Relaxed structures from a DFT study of Co at the Σ3 (111)[1-10] symmetric tilt grain boundary (coherent twin) in fcc Cu

They can include metastable forms and reference structures, such as a clean host or a free molecule. Learned potentials proposed many of the starting structures, and made any amorphous part.

A bicrystal and its third vector (CoCu143, net moment 1.7 μB), relaxed in r2SCAN:
144
Lattice="7.5851 -4.3793 0.0001 7.5851 4.3793 0 0.0001 -0.0001 24.7638" pbc="T T T"
Cu 5.043 -2.182 0
Cu 7.571 -2.182 0
Cu 10.099 -2.182 0
Cu 1.25 0.008 0
Cu 3.778 0.008 0
Cu 6.307 0.008 0
Cu 8.835 0.008 0
Cu 11.364 0.009 0
Cu 13.892 0.008 0
Cu 5.043 2.198 0
Cu 7.57 2.198 0
Cu 10.099 2.198 0
Cu 6.307 -2.912 2.067
Cu 8.835 -2.911 2.067
Cu 2.514 -0.722 2.067
Cu 5.042 -0.722 2.067
Cu 7.571 -0.722 2.067
Cu 10.099 -0.722 2.067
Cu 12.627 -0.722 2.067
Cu 3.778 1.468 2.067
Cu 6.306 1.468 2.067
Cu 8.835 1.468 2.067
Cu 11.363 1.468 2.067
Cu 7.571 3.658 2.067
Cu 7.57 -3.641 4.129
Cu 3.778 -1.452 4.128
Cu 6.306 -1.451 4.128
Cu 8.834 -1.452 4.128
Cu 11.363 -1.451 4.129
Cu 2.514 0.738 4.128
Cu 5.042 0.738 4.129
Cu 7.57 0.738 4.128
Cu 10.099 0.737 4.127
Cu 12.627 0.738 4.128
Cu 6.307 2.928 4.128
Cu 8.835 2.927 4.129
Cu 5.042 -2.181 6.191
Cu 7.569 -2.181 6.19
Cu 10.098 -2.181 6.189
Cu 1.248 0.008 6.189
Cu 3.778 0.008 6.189
Cu 6.306 0.008 6.191
Cu 8.834 0.008 6.191
Cu 11.363 0.008 6.191
Cu 13.891 0.008 6.191
Cu 5.043 2.198 6.19
Cu 7.57 2.198 6.191
Cu 10.098 2.197 6.19
Cu 6.304 -2.91 8.252
Cu 8.833 -2.911 8.252
Cu 2.513 -0.723 8.251
Cu 5.039 -0.721 8.254
Cu 7.568 -0.721 8.252
Cu 10.098 -0.724 8.254
Cu 12.628 -0.721 8.252
Cu 3.778 1.468 8.251
Cu 6.307 1.469 8.252
Cu 8.834 1.466 8.252
Cu 11.362 1.466 8.252
Cu 7.572 3.659 8.254
Cu 7.568 -3.641 10.315
Cu 3.778 -1.453 10.315
Cu 6.305 -1.452 10.315
Cu 8.833 -1.451 10.315
Cu 11.363 -1.45 10.315
Co 2.513 0.737 10.316
Cu 5.043 0.738 10.315
Cu 7.569 0.738 10.315
Cu 10.098 0.738 10.315
Cu 12.626 0.738 10.315
Cu 6.305 2.928 10.315
Cu 8.833 2.926 10.315
Cu 5.042 -2.182 12.384
Cu 7.571 -2.182 12.382
Cu 10.098 -2.18 12.385
Cu 1.247 0.007 12.385
Cu 3.778 0.007 12.385
Cu 6.306 0.008 12.384
Cu 8.833 0.01 12.384
Cu 11.362 0.01 12.384
Cu 13.889 0.008 12.384
Cu 5.04 2.197 12.382
Cu 7.568 2.197 12.384
Cu 10.098 2.199 12.382
Cu 6.305 -1.451 14.449
Cu 7.57 0.738 14.45
Cu 10.098 0.738 14.449
Cu 12.626 0.738 14.45
Cu 6.306 2.928 14.449
Cu 7.569 -3.641 14.452
Cu 3.777 -1.452 14.452
Cu 8.833 -1.451 14.452
Cu 11.363 -1.451 14.452
Cu 2.513 0.738 14.452
Cu 5.042 0.738 14.452
Cu 8.834 2.927 14.452
Cu 6.305 -2.911 16.511
Cu 8.834 -2.911 16.512
Cu 2.513 -0.722 16.512
Cu 5.041 -0.721 16.512
Cu 7.569 -0.721 16.512
Cu 10.098 -0.722 16.512
Cu 12.627 -0.721 16.512
Cu 3.778 1.468 16.512
Cu 6.306 1.469 16.512
Cu 8.834 1.468 16.512
Cu 11.362 1.468 16.512
Cu 7.57 3.658 16.512
Cu 5.041 -2.181 18.574
Cu 7.57 -2.181 18.574
Cu 10.099 -2.181 18.574
Cu 1.249 0.008 18.574
Cu 3.778 0.008 18.574
Cu 6.306 0.009 18.574
Cu 8.834 0.008 18.574
Cu 11.363 0.008 18.574
Cu 13.891 0.009 18.574
Cu 5.042 2.198 18.574
Cu 7.571 2.198 18.574
Cu 10.099 2.198 18.574
Cu 7.571 -3.641 20.636
Cu 3.778 -1.452 20.636
Cu 6.306 -1.451 20.636
Cu 8.835 -1.452 20.636
Cu 11.363 -1.452 20.636
Cu 2.514 0.738 20.635
Cu 5.042 0.738 20.636
Cu 7.571 0.738 20.636
Cu 10.099 0.738 20.636
Cu 12.627 0.738 20.636
Cu 6.307 2.928 20.636
Cu 8.835 2.928 20.636
Cu 6.307 -2.912 22.697
Cu 8.835 -2.912 22.697
Cu 2.514 -0.721 22.697
Cu 5.042 -0.722 22.697
Cu 7.571 -0.722 22.697
Cu 10.099 -0.722 22.697
Cu 12.627 -0.722 22.697
Cu 3.778 1.468 22.697
Cu 6.307 1.467 22.697
Cu 8.835 1.468 22.697
Cu 11.364 1.468 22.697
Cu 7.571 3.658 22.697

A bicrystal and its third vector (CoCu71, net moment 1.8 μB), relaxed in r2SCAN:
72
Lattice="5.0567 4.3793 -0.0003 -2.5284 4.3793 0.0003 -0.0017 0.0004 24.7684" pbc="T T T"
Cu -0.005 2.196 0
Cu 2.523 2.196 0
Cu -1.27 4.386 0.001
Cu 1.259 4.386 0.001
Cu 3.787 4.386 0.001
Cu 2.523 6.576 0
Cu 1.257 1.466 2.067
Cu -0.007 3.656 2.067
Cu 2.522 3.656 2.067
Cu 1.257 5.845 2.067
Cu 3.785 5.846 2.067
Cu 2.521 8.035 2.067
Cu -0.006 0.734 4.127
Cu -1.27 2.925 4.128
Cu 1.259 2.924 4.128
Cu -0.005 5.114 4.129
Cu 2.523 5.114 4.128
Cu 1.259 7.304 4.129
Cu -0.005 2.193 6.189
Cu 2.525 2.194 6.191
Cu -1.269 4.383 6.189
Cu 1.261 4.382 6.19
Cu 3.788 4.382 6.192
Cu 2.525 6.573 6.192
Cu 1.261 1.462 8.252
Cu -0.004 3.651 8.252
Cu 2.524 3.65 8.258
Cu 1.262 5.842 8.253
Cu 3.79 5.84 8.253
Cu 2.527 8.032 8.255
Cu -0.003 0.73 10.319
Cu -1.267 2.92 10.319
Cu 1.262 2.92 10.318
Co -0.002 5.11 10.32
Cu 2.527 5.11 10.317
Cu 1.263 7.299 10.318
Cu -0.003 2.191 12.384
Cu 2.524 2.19 12.389
Cu -1.27 4.378 12.389
Cu 1.26 4.379 12.389
Cu 3.788 4.38 12.388
Cu 2.523 6.567 12.386
Cu -0.003 0.731 14.455
Cu -1.267 2.919 14.455
Cu 1.262 2.92 14.457
Cu -0.003 5.109 14.457
Cu 2.526 5.109 14.455
Cu 1.261 7.3 14.455
Cu 1.259 1.461 16.516
Cu -0.006 3.651 16.517
Cu 2.524 3.652 16.518
Cu 1.26 5.841 16.515
Cu 3.787 5.841 16.517
Cu 2.523 8.03 16.516
Cu -0.006 2.193 18.579
Cu 2.522 2.193 18.579
Cu -1.271 4.383 18.579
Cu 1.258 4.383 18.578
Cu 3.786 4.382 18.579
Cu 2.522 6.573 18.579
Cu -0.008 0.735 20.641
Cu -1.273 2.925 20.642
Cu 1.256 2.925 20.641
Cu -0.008 5.114 20.641
Cu 2.52 5.115 20.64
Cu 1.256 7.304 20.642
Cu 1.253 1.467 22.702
Cu -0.01 3.657 22.702
Cu 2.518 3.657 22.702
Cu 1.254 5.845 22.702
Cu 3.782 5.846 22.702
Cu 2.517 8.036 22.702

A bicrystal and its third vector (CoCu35, net moment 1.8 μB), relaxed in r2SCAN:
36
Lattice="3.7926 2.1896 0 -3.7926 2.1896 0 0 0 24.7795" pbc="T T T"
Cu -2.538 2.196 -0.001
Cu -0.01 2.196 -0.002
Cu 2.518 2.196 -0.002
Cu -1.274 1.466 2.065
Cu 1.253 1.467 2.065
Cu -0.01 3.656 2.065
Cu -0.01 0.737 4.127
Cu -1.275 2.926 4.125
Cu 1.254 2.926 4.127
Cu -2.538 2.197 6.188
Cu -0.01 2.197 6.188
Cu 2.518 2.196 6.188
Cu -1.274 1.465 8.253
Cu 1.254 1.467 8.253
Cu -0.008 3.657 8.253
Cu -0.008 0.737 10.322
Co -1.272 2.927 10.323
Cu 1.256 2.927 10.322
Cu -2.539 2.196 12.397
Cu -0.006 2.196 12.397
Cu 2.52 2.199 12.397
Cu -0.008 0.737 14.468
Cu -1.273 2.927 14.462
Cu 1.256 2.927 14.468
Cu -1.273 1.467 16.527
Cu 1.256 1.466 16.527
Cu -0.009 3.656 16.527
Cu -2.538 2.196 18.589
Cu -0.009 2.196 18.589
Cu 2.519 2.197 18.589
Cu -0.01 0.736 20.651
Cu -1.274 2.926 20.65
Cu 1.254 2.926 20.651
Cu -1.274 1.466 22.711
Cu 1.254 1.466 22.711
Cu -0.009 3.656 22.711
